Relaxed structures from a DFT study of these cases:
- Rh (Fm-3m)
- pseudomorphic Rh on bare ZrN(100)

They can include metastable forms and reference structures, such as a clean host or a free molecule. Learned potentials proposed many of the starting structures, and made any amorphous part.

Whole layers (N8RhZr8, net moment 0.5 μB), relaxed in r2SCAN+rVV10 with the first 4 atoms held:
17
Lattice="2.693 -1.7953 0 1.7953 2.693 0 0 0 38.1" pbc="T T F"
Zr 0 0 2
N 2.244 0.449 2
N 0 0 4.289
Zr 2.244 0.449 4.289
Zr 0 0 6.585
N 2.244 0.449 6.583
N 0 0 8.874
Zr 2.244 0.449 8.869
N 2.244 0.449 11.147
Zr 0 0 11.176
Zr 2.244 0.449 13.429
N 0 0 13.462
Zr 0 0 15.722
N 2.244 0.449 15.808
N 0 0 17.876
Zr 2.244 0.449 18.182
Rh 0 0 19.894

Whole layers (N8RhZr8), relaxed in r2SCAN+rVV10 with the first 4 atoms held:
17
Lattice="2.693 -1.7953 0 1.7953 2.693 0 0 0 38.1" pbc="T T F"
Zr 0 0 2
N 2.244 0.449 2
N 0 0 4.289
Zr 2.244 0.449 4.289
Zr 0 0 6.574
N 2.244 0.449 6.592
N 0 0 8.862
Zr 2.244 0.449 8.88
N 2.244 0.449 11.142
Zr 0 0 11.173
Zr 2.244 0.449 13.422
N 0 0 13.499
N 2.244 0.449 15.739
Zr 0 0 15.844
N 0 0 17.96
Zr 2.244 0.449 18.472
Rh 2.244 0.449 20.723

Whole layers (N8RhZr8), relaxed in r2SCAN+rVV10 with the first 4 atoms held:
17
Lattice="2.693 -1.7953 0 1.7953 2.693 0 0 0 38.1" pbc="T T F"
Zr 0 0 2
N 2.244 0.449 2
N 0 0 4.289
Zr 2.244 0.449 4.289
Zr 0 0 6.574
N 2.244 0.449 6.594
N 0 0 8.859
Zr 2.244 0.449 8.882
N 2.244 0.449 11.147
Zr 0 0 11.169
Zr 2.244 0.449 13.422
N 0 0 13.496
N 2.244 0.449 15.749
Zr 0 0 15.854
N 0 0 17.928
Zr 2.244 0.449 18.493
Rh 1.347 -0.898 20.484

Whole layers (N8RhZr8), relaxed in PBEsol with the first 4 atoms held:
17
Lattice="2.693 -1.7953 0 1.7953 2.693 0 0 0 38.1" pbc="T T F"
Zr 0 0 2
N 2.244 0.449 2
N 0 0 4.289
Zr 2.244 0.449 4.289
Zr 0 0 6.564
N 2.244 0.449 6.56
N 0 0 8.831
Zr 2.244 0.449 8.832
Zr 0 0 11.111
N 2.244 0.449 11.095
N 0 0 13.382
Zr 2.244 0.449 13.355
Zr 0 0 15.626
N 2.244 0.449 15.709
N 0 0 17.772
Zr 2.244 0.449 18.026
Rh 0 0 19.738

Whole layers (N8RhZr8), relaxed in rev-vdW-DF2 with the first 4 atoms held:
17
Lattice="2.693 -1.7953 0 1.7953 2.693 0 0 0 38.1" pbc="T T F"
Zr 0 0 2
N 2.244 0.449 2
N 0 0 4.289
Zr 2.244 0.449 4.289
Zr 0 0 6.587
N 2.244 0.449 6.583
N 0 0 8.875
Zr 2.244 0.449 8.873
Zr 0 0 11.175
N 2.244 0.449 11.155
Zr 2.244 0.449 13.437
N 0 0 13.463
Zr 0 0 15.725
N 2.244 0.449 15.811
N 0 0 17.889
Zr 2.244 0.449 18.165
Rh 0 0 19.892

Whole layers (N8RhZr8, net moment 0.3 μB), relaxed in RPBE with the first 4 atoms held:
17
Lattice="2.693 -1.7953 0 1.7953 2.693 0 0 0 38.1" pbc="T T F"
Zr 0 0 2
N 2.244 0.449 2
N 0 0 4.289
Zr 2.244 0.449 4.289
Zr 0 0 6.623
N 2.244 0.449 6.616
N 0 0 8.938
Zr 2.244 0.449 8.932
N 2.244 0.449 11.245
Zr 0 0 11.266
N 0 0 13.58
Zr 2.244 0.449 13.556
Zr 0 0 15.871
N 2.244 0.449 15.961
N 0 0 18.067
Zr 2.244 0.449 18.355
Rh 0 0 20.105

Whole layers (N8Rh2Zr8), relaxed in PBEsol with the first 4 atoms held:
18
Lattice="2.693 -1.7953 0 1.7953 2.693 0 0 0 38.1" pbc="T T F"
Zr 0 0 2
N 2.244 0.449 2
N 0 0 4.289
Zr 2.244 0.449 4.289
Zr 0 0 6.567
N 2.244 0.449 6.558
N 0 0 8.83
Zr 2.244 0.449 8.831
Zr 0 0 11.105
N 2.244 0.449 11.102
N 0 0 13.368
Zr 2.244 0.449 13.37
Zr 0 0 15.619
N 2.244 0.449 15.71
N 0 0 17.806
Zr 2.244 0.449 18.01
Rh 0 0 19.86
Rh 2.244 0.449 20.968

Whole layers (N8Rh2Zr8), relaxed in rev-vdW-DF2 with the first 4 atoms held:
18
Lattice="2.693 -1.7953 0 1.7953 2.693 0 0 0 38.1" pbc="T T F"
Zr 0 0 2
N 2.244 0.449 2
N 0 0 4.289
Zr 2.244 0.449 4.289
Zr 0 0 6.591
N 2.244 0.449 6.581
N 0 0 8.874
Zr 2.244 0.449 8.872
Zr 0 0 11.168
N 2.244 0.449 11.163
N 0 0 13.447
Zr 2.244 0.449 13.452
Zr 0 0 15.717
N 2.244 0.449 15.817
N 0 0 17.922
Zr 2.244 0.449 18.145
Rh 0 0 20.01
Rh 2.244 0.449 21.172

Whole layers (N8Rh2Zr8, net moment 2.2 μB), relaxed in RPBE with the first 4 atoms held:
18
Lattice="2.693 -1.7953 0 1.7953 2.693 0 0 0 38.1" pbc="T T F"
Zr 0 0 2
N 2.244 0.449 2
N 0 0 4.289
Zr 2.244 0.449 4.289
Zr 0 0 6.625
N 2.244 0.449 6.614
N 0 0 8.936
Zr 2.244 0.449 8.932
Zr 0 0 11.259
N 2.244 0.449 11.252
N 0 0 13.563
Zr 2.244 0.449 13.569
Zr 0 0 15.861
N 2.244 0.449 15.965
N 0 0 18.097
Zr 2.244 0.449 18.323
Rh 0 0 20.201
Rh 2.244 0.449 21.592

Whole layers (N8Rh2Zr8, net moment 2.5 μB), relaxed in r2SCAN+rVV10 with the first 4 atoms held:
18
Lattice="2.693 -1.7953 0 1.7953 2.693 0 0 0 38.1" pbc="T T F"
Zr 0 0 2
N 2.244 0.449 2
N 0 0 4.289
Zr 2.244 0.449 4.289
Zr 0 0 6.59
N 2.244 0.449 6.58
N 0 0 8.873
Zr 2.244 0.449 8.868
Zr 0 0 11.167
N 2.244 0.449 11.158
N 0 0 13.439
Zr 2.244 0.449 13.447
Zr 0 0 15.711
N 2.244 0.449 15.816
N 0 0 17.902
Zr 2.244 0.449 18.15
Rh 0 0 20.001
Rh 2.244 0.449 21.29

Whole layers (N8Rh3Zr8), relaxed in r2SCAN+rVV10 with the first 4 atoms held:
19
Lattice="2.693 -1.7953 0 1.7953 2.693 0 0 0 38.1" pbc="T T F"
Zr 0 0 2
N 2.244 0.449 2
N 0 0 4.289
Zr 2.244 0.449 4.289
Zr 0 0 6.587
N 2.244 0.449 6.581
Zr 2.244 0.448 8.868
N 1.795 2.693 8.873
N 2.244 0.448 11.15
Zr 1.795 2.693 11.171
Zr 2.244 0.448 13.434
N 1.795 2.692 13.453
Zr 1.795 2.692 15.718
N 2.244 0.448 15.805
N 0 0 17.892
Zr 2.244 0.449 18.167
Rh 1.795 2.693 19.952
Rh 2.244 0.448 21.303
Rh 1.795 2.693 22.461

Whole layers (N8Rh3Zr8), relaxed in PBEsol with the first 4 atoms held:
19
Lattice="2.693 -1.7953 0 1.7953 2.693 0 0 0 38.1" pbc="T T F"
Zr 0 0 2
N 2.244 0.449 2
N 0 0 4.289
Zr 2.244 0.449 4.289
N 2.243 0.448 6.559
Zr 1.794 2.692 6.566
Zr 2.242 0.447 8.831
N 4.486 0.896 8.83
N 2.241 0.446 11.097
Zr 4.486 0.895 11.107
Zr 2.241 0.445 13.36
N 4.485 0.894 13.375
Zr 4.484 0.893 15.626
N 2.24 0.444 15.708
N 4.482 0.891 17.789
Zr 2.238 0.442 18.021
Rh 4.481 0.89 19.818
Rh 2.237 0.441 21.161
Rh 4.481 0.89 22.321

Whole layers (N8Rh3Zr8), relaxed in rev-vdW-DF2 with the first 4 atoms held:
19
Lattice="2.693 -1.7953 0 1.7953 2.693 0 0 0 38.1" pbc="T T F"
Zr 0 0 2
N 2.244 0.449 2
N 0 0 4.289
Zr 2.244 0.449 4.289
Zr 0 0 6.59
N 2.244 0.449 6.583
N 0 0 8.875
Zr 2.244 0.449 8.873
Zr 0 0 11.172
N 2.244 0.449 11.16
Zr 2.245 0.449 13.444
N 0.001 0.001 13.456
Zr 0 0 15.724
N 2.244 0.449 15.814
N 0 0 17.909
Zr 2.244 0.449 18.158
Rh 0 0 19.966
Rh 2.244 0.449 21.33
Rh 0 0 22.507

Whole layers (N8Rh3Zr8), relaxed in RPBE with the first 4 atoms held:
19
Lattice="2.693 -1.7953 0 1.7953 2.693 0 0 0 38.1" pbc="T T F"
Zr 0 0 2
N 2.244 0.449 2
N 0 0 4.289
Zr 2.244 0.449 4.289
Zr 0 0 6.625
N 2.244 0.449 6.615
N 0 0 8.936
Zr 2.244 0.449 8.933
N 2.244 0.449 11.25
Zr 0 0 11.261
N 0 0 13.571
Zr 2.244 0.449 13.563
Zr 0.001 0.001 15.867
N 2.245 0.449 15.962
N 0.001 0.001 18.085
Zr 2.245 0.449 18.338
Rh 0.001 0.001 20.168
Rh 2.245 0.45 21.573
Rh 0.001 0.001 22.761
